Relaxed structures from a DFT study of In on Al's site near the interface of amorphous Al2O3 on amorphous InGaZnO4

They can include metastable forms and reference structures, such as a clean host or a free molecule. Learned potentials proposed many of the starting structures, and made any amorphous part.

A periodic cell (Al51Ga20In21O158Zn20, charge +2), relaxed in r2SCAN:
270
Lattice="11 0 0 0 11 0 0 0 25.6374" pbc="T T T"
O 7.568 9.489 0.235
O 0.281 9.932 0.244
Ga 8.304 3.762 0.304
In 2.581 3.97 0.488
O 5.691 7.185 0.63
Zn 6.978 0.269 0.724
Zn 3.554 0.567 0.701
In 9.412 9.117 1.04
Ga 5.696 5.308 1.057
O 8.978 5.344 1.072
In 3.583 7.529 1.079
O 5.849 3.254 1.17
In 10.954 6.166 1.181
O 1.403 7.739 1.153
O 3.844 5.392 1.356
O 9.089 2.682 1.608
Zn 10.991 2.923 1.634
O 3.327 9.848 1.618
O 0.411 0.996 1.746
O 3.078 2.234 1.655
Zn 1.452 9.671 1.847
O 0.924 4.496 2.2
O 5.803 0.318 2.382
O 8.742 10.664 2.423
O 9.609 7.582 2.53
Ga 5.754 2.157 2.568
O 6.392 5.601 2.845
Zn 8.431 5.852 2.902
Ga 10.315 0.359 3.054
O 4.295 7.741 3.081
Ga 2.805 2.081 3.445
Zn 8.823 2.937 3.488
O 0.341 9.777 3.478
In 4.247 9.935 3.5
O 0.992 6.76 3.713
O 7.125 2.161 3.813
O 4.557 2.754 3.877
Zn 4.918 4.772 3.893
Ga 1.296 4.921 3.981
Ga 10.684 8.035 3.97
In 7.326 10.984 4.107
O 2.902 0.438 4.208
O 9.343 4.607 4.238
Zn 2.822 7.177 4.207
In 6.025 7.38 4.253
O 1.622 3.06 4.416
O 10.085 1.529 4.464
O 5.979 9.451 4.528
O 3.162 5.261 4.572
O 7.917 6.973 4.967
Zn 1.554 10.256 4.978
O 2.898 8.89 5.065
O 8.726 10.115 5.426
Ga 5.677 2.519 5.463
O 6.105 4.333 5.481
Zn 0.098 3.034 5.674
O 10.625 8.21 5.781
O 6.587 1.022 5.948
O 0.806 4.975 5.909
In 8.232 5.069 5.901
O 5.048 6.89 6.089
In 9.749 0.597 6.408
In 2.757 4.147 6.392
In 8.623 8.3 6.546
O 4.102 2.435 6.581
Zn 0.228 6.596 6.721
O 0.812 10.841 6.689
In 3.848 8.355 6.841
Zn 2.679 1.018 7.017
O 9.713 2.678 7.031
O 4.114 10.461 7.226
O 1.472 2.655 7.258
Zn 5.6 5.426 7.273
O 9.333 6.36 7.376
O 1.722 7.748 7.535
In 6.296 10.848 7.585
O 7.367 4.444 7.703
O 7.026 8.872 7.777
Ga 0.78 9.347 7.804
O 8.383 0.456 8.043
O 3.969 4.591 8.098
In 7.983 2.558 8.352
Ga 4.336 2.743 8.538
O 10.086 9.115 8.57
O 5.997 1.917 8.656
In 0.12 3.089 8.812
Zn 8.354 5.595 8.96
O 4.172 8.365 8.956
O 3.267 1.204 9.055
Ga 3.825 10.275 9.113
O 5.988 6.144 9.202
O 1.926 9.823 9.279
O 10.894 1.143 9.502
Zn 2.284 7.739 9.483
O 9.241 3.829 9.636
In 6.27 8.2 9.6
O 5.625 10.39 9.752
In 9.323 10.901 9.841
Zn 1.6 0.586 10.047
Ga 9.976 7.948 10.069
O 1.409 3.907 10.248
Ga 4.693 5.295 10.183
O 0.53 7.049 10.248
O 8.315 7.118 10.216
O 4.411 3.452 10.389
Zn 5.997 1.206 10.508
O 7.954 1.361 10.527
O 3.242 6.466 10.652
Ga 2.794 3.063 11.246
O 9.775 9.421 11.251
In 8.657 2.965 11.524
In 1.429 5.635 11.493
O 2.259 1.365 11.662
O 3.386 9.298 11.843
O 5.442 5.885 11.92
Ga 4.286 7.495 11.929
O 5.928 8.474 11.94
Zn 7.508 6.369 11.95
O 5.15 1.189 12.214
O 10.53 2.547 12.315
Zn 4.987 10.294 12.375
O 8.238 4.678 12.51
O 2.727 4.306 12.6
O 10.389 1.165 12.863
Ga 9.794 8.93 13.024
Ga 1.3 1.086 13.159
O 0.224 5.689 13.201
O 8.299 7.788 13.197
O 0.55 8.239 13.339
Ga 2.333 8.988 13.348
Zn 4.362 4.917 13.404
O 3.3 7.223 13.44
O 7.764 2.121 13.536
Ga 5.895 1.978 13.654
Ga 6.691 8.441 13.792
O 5.87 3.796 13.937
In 0.03 3.878 14.008
O 1.599 10.576 14.012
Al 7.689 4.046 14.084
O 6.219 10.188 14.071
O 1.327 2.39 14.349
Al 0.557 6.869 14.473
O 9.556 9.995 14.498
In 9.226 1.119 14.859
O 9.223 3.536 14.984
O 7.473 5.569 15.036
O 3.143 9.087 15.12
O 5.761 7.584 15.225
Al 3.645 7.391 15.312
O 5.342 1.45 15.375
O 4.171 5.633 15.363
O 1.924 6.588 15.504
O 10.171 7.159 15.499
Al 6.149 10.903 15.69
Al 2.026 10.298 15.787
O 3.111 3.357 15.921
Al 5.863 5.694 15.873
Al 9.872 8.939 15.922
O 0.666 4.189 16.111
Al 2.466 4.982 16.11
Al 8.62 6.46 16.11
O 7.803 0.28 16.227
Al 1.466 2.436 16.151
O 8.242 8.269 16.335
O 2.302 0.911 16.357
O 10.584 1.814 16.447
O 0.463 9.576 16.411
Al 4.635 2.727 16.474
Al 9.806 3.471 16.76
O 5.801 4.076 16.782
O 5.518 9.704 16.806
Al 6.582 8.237 16.949
O 8.935 5.067 17.201
O 8.09 2.706 17.333
O 3.925 7.566 17.286
O 6.735 6.41 17.352
Al 7.315 4.227 17.672
O 2.72 10.042 17.68
Al 7.904 1.051 17.839
O 2.501 5.186 17.864
Al 4.196 9.209 17.872
O 4.327 1.877 17.968
O 1.558 2.53 18.093
Al 0.955 9.509 18.15
Al 2.653 0.982 18.197
Al 2.751 6.817 18.41
O 10.327 3.44 18.547
O 1.379 7.867 18.582
O 6.486 0.449 18.677
Al 10.916 1.728 18.72
Al 1.168 4.258 18.689
O 6.793 8.484 18.724
O 10.229 9.043 18.692
O 9.359 0.734 18.773
O 0.917 0.165 18.856
O 0.117 5.682 18.924
Al 7.227 6.764 19.168
Al 9.466 4.993 19.273
O 8.958 6.779 19.346
Al 10.708 7.377 19.328
O 7.486 4.693 19.356
Al 5.126 1.439 19.52
O 4.566 9.267 19.646
Al 9.485 10.249 19.73
Al 6.391 9.913 19.841
O 3.359 0.792 19.913
O 3.479 6.692 20.002
O 5.962 6.344 20.337
O 1.901 4.21 20.376
O 0.475 1.881 20.487
O 6.003 2.747 20.471
O 7.994 10.159 20.565
Al 0.993 0.161 20.766
Al 6.16 4.577 20.803
Al 4.87 7.709 20.789
O 5.578 0.289 20.92
O 2.045 9.701 20.855
O 9.786 4.665 20.994
Al 3.756 10.365 21.006
Al 2.967 5.434 21.116
O 0.113 7.418 21.051
O 10.448 10.374 21.144
Al 1.321 2.97 21.519
O 6.235 8.721 21.477
O 4.404 4.53 21.649
Al 6.613 1.611 21.844
Al 1.658 8.143 21.81
Al 0.082 5.741 21.874
O 3.638 8.293 22.013
O 1.863 6.27 22.205
Al 7.598 9.587 22.19
O 8.268 2.316 22.269
O 7.191 4.838 22.309
Al 8.857 4.158 22.419
O 2.72 2.427 22.515
O 1.028 0.444 22.571
O 0.494 3.979 22.67
O 3.877 10.908 22.799
Al 4.165 3.338 22.933
Al 10.617 10.233 22.921
O 7.005 0.084 23.048
O 9.076 9.064 23.034
O 5.619 2.355 23.149
O 9.81 5.909 23.147
Al 2.493 0.84 23.34
O 0.774 8.842 23.3
O 5.032 6.454 23.542
Al 4.16 7.927 23.644
Al 6.581 5.766 23.7
Al 9.297 7.443 23.793
Al 5.361 10.841 23.784
Al 8.706 1.705 23.892
O 10.01 0.534 24.214
O 9.321 3.527 24.209
O 7.587 7.164 24.199
O 5.376 9.127 24.262
Al 0.099 3.967 24.352
O 4.077 3.487 24.694
O 2.843 8.054 24.777
O 2.157 0.553 25
Al 5.725 2.644 25.035
Al 1.058 8.4 25.034
O 6.7 4.615 25.087
O 7.511 1.958 25.203
O 1.005 5.177 25.235
Al 6.573 8.227 25.206
O 5.209 0.818 25.273
O 10.28 7.671 25.256
O 0.597 2.604 25.355
Al 0.45 0.77 25.514

A periodic cell (Al51Ga20In21O158Zn20, charge +1, net moment 1 μB), relaxed in r2SCAN:
270
Lattice="11 0 0 0 11 0 0 0 25.6374" pbc="T T T"
O 7.573 9.485 0.232
O 0.283 9.925 0.244
Ga 8.305 3.762 0.311
In 2.577 3.963 0.49
Zn 6.963 0.261 0.703
Zn 3.551 0.561 0.694
O 5.705 7.185 0.651
In 9.415 9.104 1.049
Ga 5.695 5.304 1.072
O 8.974 5.342 1.088
In 3.584 7.523 1.08
O 1.399 7.731 1.147
O 5.845 3.241 1.175
In 10.954 6.156 1.183
O 3.841 5.392 1.333
O 3.074 2.225 1.649
O 9.092 2.678 1.607
Zn 10.996 2.909 1.637
O 3.341 9.831 1.602
O 0.411 0.984 1.741
Zn 1.465 9.661 1.844
O 0.929 4.485 2.197
O 5.82 0.305 2.369
O 8.772 10.635 2.44
O 9.627 7.566 2.54
Ga 5.79 2.142 2.577
O 6.396 5.574 2.86
Zn 8.444 5.835 2.935
Ga 10.344 0.333 3.07
O 4.302 7.718 3.083
Ga 2.827 2.063 3.443
Zn 8.849 2.913 3.5
O 0.375 9.756 3.486
In 4.268 9.908 3.489
O 1.023 6.742 3.713
O 7.157 2.128 3.818
O 4.582 2.723 3.884
Zn 4.957 4.735 3.946
Ga 1.32 4.9 3.983
Ga 10.714 8.014 3.975
In 7.352 10.953 4.113
O 2.913 0.404 4.169
Zn 2.85 7.152 4.235
O 9.355 4.585 4.252
In 6.035 7.347 4.269
O 1.633 3.037 4.402
O 10.105 1.507 4.47
O 6.01 9.413 4.49
O 3.187 5.23 4.576
O 7.927 6.931 4.992
Zn 1.588 10.236 4.998
O 2.934 8.871 5.083
O 8.75 10.094 5.446
Ga 5.683 2.473 5.492
O 6.14 4.28 5.516
Zn 0.116 3.009 5.684
O 10.643 8.177 5.781
O 6.557 0.944 5.925
O 0.831 4.953 5.907
In 8.265 5.024 5.941
O 5.06 6.859 6.106
In 9.758 0.589 6.431
In 2.774 4.114 6.404
O 4.109 2.394 6.589
In 8.646 8.273 6.567
Zn 0.261 6.574 6.734
O 0.824 10.813 6.695
In 3.873 8.336 6.872
O 9.706 2.671 7.024
Zn 2.694 0.989 7.06
O 1.475 2.613 7.24
Zn 5.632 5.412 7.322
O 4.128 10.438 7.257
O 9.376 6.333 7.39
O 1.746 7.73 7.547
In 6.318 10.839 7.619
O 7.4 4.443 7.756
O 7.043 8.848 7.796
Ga 0.797 9.327 7.824
O 8.396 0.448 8.062
O 3.989 4.559 8.082
In 8.03 2.562 8.45
O 6.027 1.909 8.649
Ga 4.362 2.734 8.558
O 10.099 9.092 8.577
In 0.164 3.077 8.829
Zn 8.459 5.543 9.004
O 4.193 8.354 8.988
O 3.292 1.191 9.075
O 5.97 6.132 9.232
Ga 3.852 10.258 9.154
O 1.941 9.804 9.289
O 10.915 1.12 9.498
Zn 2.3 7.711 9.505
In 6.297 8.174 9.632
O 9.328 3.807 9.666
O 5.662 10.395 9.77
In 9.332 10.892 9.863
Zn 1.62 0.56 10.066
O 1.585 3.943 10.099
Ga 9.986 7.929 10.084
O 0.536 7.019 10.246
O 8.335 7.079 10.23
Ga 4.715 5.282 10.252
O 4.452 3.437 10.407
Zn 6.054 1.234 10.525
O 8.008 1.41 10.529
O 3.244 6.447 10.684
Ga 2.813 3.027 11.247
O 9.756 9.4 11.253
In 1.404 5.561 11.475
O 2.241 1.349 11.678
In 8.985 2.792 11.674
O 3.397 9.319 11.797
Ga 4.276 7.505 11.94
O 5.923 8.482 11.931
O 5.452 5.897 11.966
Zn 7.576 6.283 11.976
O 10.99 3.088 12.054
O 5.156 1.199 12.2
Zn 4.998 10.307 12.357
O 8.26 4.569 12.484
O 2.733 4.277 12.598
O 10.159 1.085 12.822
Ga 1.024 1.18 13.035
Ga 9.781 8.964 13.044
O 0.283 5.785 13.218
O 8.304 7.772 13.192
Ga 2.322 9.09 13.303
Zn 4.345 4.915 13.411
O 3.278 7.287 13.445
O 0.549 8.331 13.353
Ga 5.876 1.992 13.649
O 7.736 2.12 13.594
Ga 6.693 8.436 13.766
O 1.597 10.696 13.924
O 5.849 3.806 13.956
In 0.037 3.963 14.005
Al 7.685 4.015 14.069
O 6.226 10.184 14.056
O 1.144 2.333 14.394
Al 0.594 6.958 14.475
O 9.496 9.967 14.546
In 9.262 1.116 14.838
O 9.237 3.548 14.985
O 7.472 5.563 15.018
O 3.115 9.153 15.095
O 5.761 7.591 15.212
O 4.15 5.667 15.348
Al 3.626 7.443 15.296
O 5.316 1.442 15.364
O 1.926 6.64 15.538
O 10.19 7.183 15.503
Al 1.981 10.383 15.685
Al 6.161 10.912 15.669
Al 5.848 5.696 15.84
O 3.087 3.375 15.874
Al 9.858 8.944 15.967
Al 1.438 2.459 16.148
O 0.665 4.221 16.136
Al 2.46 5.01 16.102
Al 8.639 6.46 16.064
O 7.802 0.312 16.222
O 2.289 0.943 16.358
Al 4.61 2.735 16.441
O 8.231 8.239 16.353
O 0.469 9.617 16.376
O 10.559 1.824 16.539
Al 9.781 3.49 16.764
O 5.775 4.082 16.758
O 5.527 9.716 16.791
Al 6.559 8.222 16.935
O 8.923 5.099 17.196
O 8.064 2.75 17.348
O 3.918 7.609 17.271
O 6.682 6.392 17.356
Al 7.282 4.278 17.656
O 2.729 10.091 17.702
Al 7.891 1.085 17.825
O 2.509 5.207 17.86
Al 4.196 9.249 17.855
O 4.318 1.905 17.954
O 1.559 2.555 18.092
Al 0.974 9.543 18.107
Al 2.648 1.004 18.185
Al 2.745 6.847 18.386
O 10.318 3.475 18.55
O 1.374 7.9 18.565
O 10.215 9.065 18.631
O 6.475 0.469 18.668
Al 10.895 1.745 18.666
Al 1.156 4.281 18.665
O 6.766 8.485 18.715
O 0.895 0.179 18.846
O 9.331 0.758 18.78
O 0.112 5.714 18.909
Al 7.213 6.77 19.161
Al 9.459 5.021 19.257
O 8.947 6.806 19.346
Al 10.701 7.407 19.304
O 7.469 4.726 19.351
Al 5.123 1.47 19.502
O 4.56 9.296 19.642
Al 9.481 10.261 19.701
Al 6.384 9.93 19.822
O 3.353 0.836 19.908
O 3.468 6.714 19.984
O 5.951 6.366 20.349
O 1.884 4.23 20.363
O 0.459 1.893 20.467
O 5.998 2.77 20.467
O 7.992 10.15 20.545
Al 0.978 0.177 20.745
Al 6.154 4.599 20.801
Al 4.855 7.734 20.774
O 5.574 0.315 20.908
O 2.055 9.728 20.86
O 9.774 4.69 20.981
O 0.113 7.443 21.031
Al 3.757 10.413 20.982
Al 2.955 5.451 21.095
O 10.444 10.365 21.123
Al 1.306 2.981 21.496
O 6.214 8.744 21.479
O 4.391 4.549 21.645
Al 6.605 1.631 21.837
Al 1.66 8.157 21.798
Al 0.071 5.759 21.852
O 3.624 8.268 22.017
O 1.846 6.274 22.191
Al 7.592 9.595 22.173
O 8.265 2.326 22.266
O 7.187 4.845 22.311
Al 8.86 4.172 22.412
O 2.706 2.439 22.506
O 1.011 0.456 22.558
O 0.47 3.977 22.657
O 3.872 10.917 22.785
Al 4.153 3.35 22.927
Al 10.612 10.236 22.904
O 6.996 0.09 23.036
O 9.068 9.069 23.023
O 5.615 2.374 23.142
O 9.804 5.923 23.132
Al 2.48 0.847 23.326
O 0.769 8.848 23.294
O 5.028 6.444 23.583
Al 4.154 7.917 23.645
Al 6.58 5.762 23.711
Al 9.29 7.451 23.787
Al 5.354 10.834 23.77
Al 8.704 1.712 23.888
O 10.004 0.532 24.208
O 9.316 3.534 24.21
O 7.585 7.163 24.201
Al 0.098 3.957 24.344
O 5.369 9.124 24.263
O 4.069 3.483 24.69
O 2.837 8.052 24.776
O 2.154 0.548 24.987
Al 5.719 2.645 25.032
Al 1.053 8.398 25.029
O 6.7 4.61 25.097
O 7.507 1.955 25.198
O 0.999 5.168 25.23
Al 6.568 8.224 25.209
O 5.203 0.815 25.257
O 0.592 2.595 25.35
O 10.274 7.668 25.252
Al 0.447 0.761 25.51

A periodic cell (Al51Ga20In21O158Zn20), relaxed in r2SCAN:
270
Lattice="11 0 0 0 11 0 0 0 25.6374" pbc="T T T"
O 7.585 9.488 0.24
Ga 8.287 3.742 0.322
O 0.28 9.925 0.25
In 2.567 3.955 0.5
Zn 6.917 0.251 0.66
Zn 3.559 0.539 0.681
O 5.709 7.186 0.651
Ga 5.697 5.303 1.085
O 8.974 5.32 1.077
In 3.583 7.516 1.083
O 1.394 7.721 1.128
In 9.42 9.096 1.087
O 5.868 3.227 1.181
In 10.953 6.143 1.157
O 3.842 5.39 1.317
O 3.092 2.207 1.624
O 9.071 2.652 1.616
O 3.366 9.798 1.577
Zn 10.974 2.891 1.653
O 0.409 0.972 1.758
Zn 1.491 9.647 1.835
O 0.93 4.47 2.166
O 5.807 0.283 2.31
O 9.672 7.518 2.536
O 8.836 10.564 2.54
Ga 5.829 2.099 2.572
O 6.418 5.553 2.862
Zn 8.469 5.787 2.942
Ga 10.411 0.293 3.136
O 4.353 7.7 3.08
Ga 2.876 2.019 3.421
Zn 8.873 2.835 3.531
O 0.44 9.707 3.49
In 4.343 9.883 3.457
O 1.117 6.711 3.685
O 7.177 2.045 3.833
O 4.623 2.676 3.879
Zn 5.02 4.687 3.981
Ga 1.365 4.865 3.953
Ga 10.783 7.952 3.959
O 2.953 0.348 4.122
O 9.361 4.532 4.237
In 7.474 10.918 4.229
O 1.65 2.994 4.327
Zn 2.934 7.113 4.276
In 6.093 7.33 4.284
O 6.098 9.396 4.44
O 10.111 1.442 4.533
O 3.23 5.175 4.555
O 7.975 6.903 5.019
Zn 1.662 10.163 4.997
O 3.038 8.835 5.112
Ga 5.733 2.397 5.501
O 6.2 4.204 5.521
Zn 0.121 2.905 5.617
O 8.831 10.096 5.624
O 10.712 8.095 5.752
O 0.848 4.878 5.862
O 6.632 0.898 5.994
In 8.304 4.984 5.95
O 5.096 6.801 6.094
In 2.79 4.027 6.352
O 4.131 2.309 6.544
In 8.742 8.233 6.645
In 9.862 0.514 6.709
Zn 0.326 6.503 6.721
O 0.926 10.717 6.701
In 3.951 8.284 6.922
Zn 2.75 0.89 7.049
O 9.71 2.633 7.028
O 1.492 2.506 7.127
Zn 5.66 5.366 7.338
O 4.207 10.374 7.32
O 9.444 6.252 7.372
O 1.833 7.628 7.548
In 6.399 10.807 7.719
O 7.429 4.432 7.777
O 7.038 8.782 7.801
Ga 0.863 9.219 7.816
O 4.004 4.494 8.006
O 8.433 0.397 8.307
O 10.148 8.923 8.438
In 8.051 2.553 8.484
Ga 4.367 2.696 8.507
O 6.032 1.881 8.602
In 0.238 3.063 8.735
Zn 8.534 5.517 8.996
O 4.225 8.294 9.048
O 3.314 1.153 9.062
O 10.932 1.04 9.233
O 5.943 6.08 9.246
Ga 3.876 10.19 9.217
O 1.96 9.731 9.296
Zn 2.293 7.591 9.531
O 9.45 3.832 9.613
In 6.33 8.114 9.648
O 1.746 3.894 9.897
O 5.664 10.396 9.883
Zn 1.608 0.535 9.957
Ga 9.987 7.912 10.011
O 0.5 6.933 10.245
O 8.329 7.043 10.215
In 9.378 0.159 10.283
Ga 4.709 5.246 10.291
O 4.523 3.381 10.376
Zn 5.996 1.376 10.522
O 7.925 1.699 10.573
O 3.208 6.355 10.729
Ga 2.846 2.991 11.165
O 9.705 9.329 11.202
In 1.23 5.335 11.434
O 2.148 1.364 11.587
In 9.157 2.957 11.644
O 3.424 9.312 11.728
Ga 4.242 7.462 11.935
O 0.092 3.507 12.028
O 5.443 5.869 11.995
Zn 7.579 6.317 11.993
O 5.926 8.424 11.955
O 10.099 0.922 12.244
O 5.16 1.188 12.22
Zn 5.08 10.284 12.201
O 8.285 4.625 12.54
O 2.758 4.184 12.561
Ga 0.84 1.187 12.849
Ga 9.781 9.006 13.016
O 8.312 7.799 13.227
Ga 2.343 9.151 13.239
O 0.388 5.875 13.291
Zn 4.34 4.834 13.389
O 0.546 8.434 13.386
O 3.264 7.371 13.46
Ga 5.952 1.941 13.647
O 7.819 2.121 13.64
Ga 6.682 8.449 13.778
O 1.614 10.79 13.796
O 5.866 3.761 13.95
In 10.946 4.06 14.016
Al 7.671 4.03 14.09
O 6.265 10.205 14.054
O 0.473 2.066 14.427
Al 0.626 7.062 14.505
O 9.494 10.04 14.52
In 9.342 1.164 14.837
O 7.426 5.601 15.026
O 9.181 3.631 15.064
O 3.062 9.219 15.087
O 5.719 7.616 15.225
O 4.111 5.68 15.302
Al 3.599 7.497 15.284
O 5.328 1.445 15.362
O 10.186 7.245 15.515
O 1.924 6.705 15.599
Al 1.897 10.455 15.556
O 3.009 3.346 15.741
Al 6.195 10.928 15.668
Al 5.797 5.736 15.828
O 0.676 4.233 16.046
Al 2.441 5.018 16.049
Al 8.635 6.494 16.027
Al 9.811 9.001 15.952
Al 1.29 2.464 16.12
O 7.83 0.356 16.238
O 2.183 0.977 16.311
O 8.186 8.26 16.332
O 0.431 9.689 16.336
Al 4.558 2.75 16.371
O 10.472 1.879 16.691
O 5.702 4.117 16.74
Al 9.652 3.517 16.829
O 5.52 9.747 16.785
Al 6.515 8.232 16.937
O 8.876 5.168 17.221
O 3.902 7.66 17.257
O 7.978 2.825 17.409
O 6.612 6.401 17.382
Al 7.193 4.374 17.666
O 2.716 10.175 17.725
Al 7.86 1.138 17.834
O 2.489 5.218 17.818
Al 4.165 9.306 17.833
O 4.267 1.944 17.904
Al 2.605 1.051 18.149
O 1.524 2.603 18.069
Al 0.962 9.605 18.061
Al 2.706 6.876 18.334
O 1.354 7.959 18.524
O 10.288 3.547 18.573
O 10.19 9.117 18.594
O 6.433 0.508 18.651
Al 10.847 1.794 18.658
Al 1.136 4.319 18.66
O 6.737 8.514 18.713
O 0.849 0.222 18.836
O 9.275 0.821 18.83
O 0.102 5.772 18.889
Al 7.186 6.81 19.18
Al 9.438 5.088 19.252
Al 10.69 7.466 19.282
O 7.432 4.796 19.366
O 8.927 6.867 19.357
Al 5.087 1.526 19.465
O 4.532 9.344 19.63
Al 9.458 10.298 19.69
Al 6.353 9.971 19.807
O 3.322 0.91 19.887
O 3.426 6.746 19.945
O 5.97 2.817 20.443
O 1.864 4.26 20.352
O 5.915 6.415 20.367
O 0.434 1.929 20.46
O 7.966 10.164 20.527
Al 0.951 0.21 20.73
Al 6.128 4.645 20.807
Al 4.811 7.781 20.751
O 5.543 0.368 20.885
O 2.05 9.773 20.857
Al 3.738 10.492 20.946
O 9.753 4.741 20.971
O 0.109 7.488 21.01
Al 2.931 5.49 21.075
O 10.424 10.384 21.114
Al 1.289 3.009 21.487
O 6.168 8.794 21.473
O 4.361 4.585 21.64
Al 6.581 1.672 21.815
Al 0.048 5.8 21.841
Al 1.652 8.19 21.79
O 3.591 8.249 22.019
O 8.25 2.351 22.249
O 1.816 6.292 22.18
Al 7.57 9.616 22.156
O 7.174 4.87 22.311
Al 8.854 4.202 22.407
O 0.99 0.485 22.547
O 2.685 2.467 22.506
O 0.431 3.989 22.646
O 3.851 10.937 22.762
Al 4.132 3.384 22.926
Al 10.595 10.256 22.896
O 6.973 0.114 23.01
O 9.043 9.086 23.009
O 5.603 2.419 23.123
O 9.784 5.955 23.12
Al 2.46 0.866 23.319
O 0.755 8.871 23.289
O 5.014 6.443 23.601
Al 4.143 7.917 23.642
Al 6.569 5.771 23.723
Al 5.336 10.836 23.738
Al 9.271 7.476 23.787
Al 8.695 1.728 23.87
O 9.987 0.538 24.2
O 9.303 3.544 24.203
O 7.571 7.175 24.202
Al 0.089 3.943 24.34
O 5.364 9.132 24.256
O 4.056 3.491 24.691
O 2.828 8.062 24.77
O 2.143 0.546 24.98
Al 5.71 2.661 25.022
Al 1.045 8.406 25.023
O 6.686 4.608 25.096
O 5.187 0.826 25.214
O 7.495 1.957 25.178
O 0.998 5.158 25.207
O 10.262 7.681 25.247
Al 6.563 8.236 25.216
O 0.569 2.584 25.354
Al 0.439 0.754 25.523
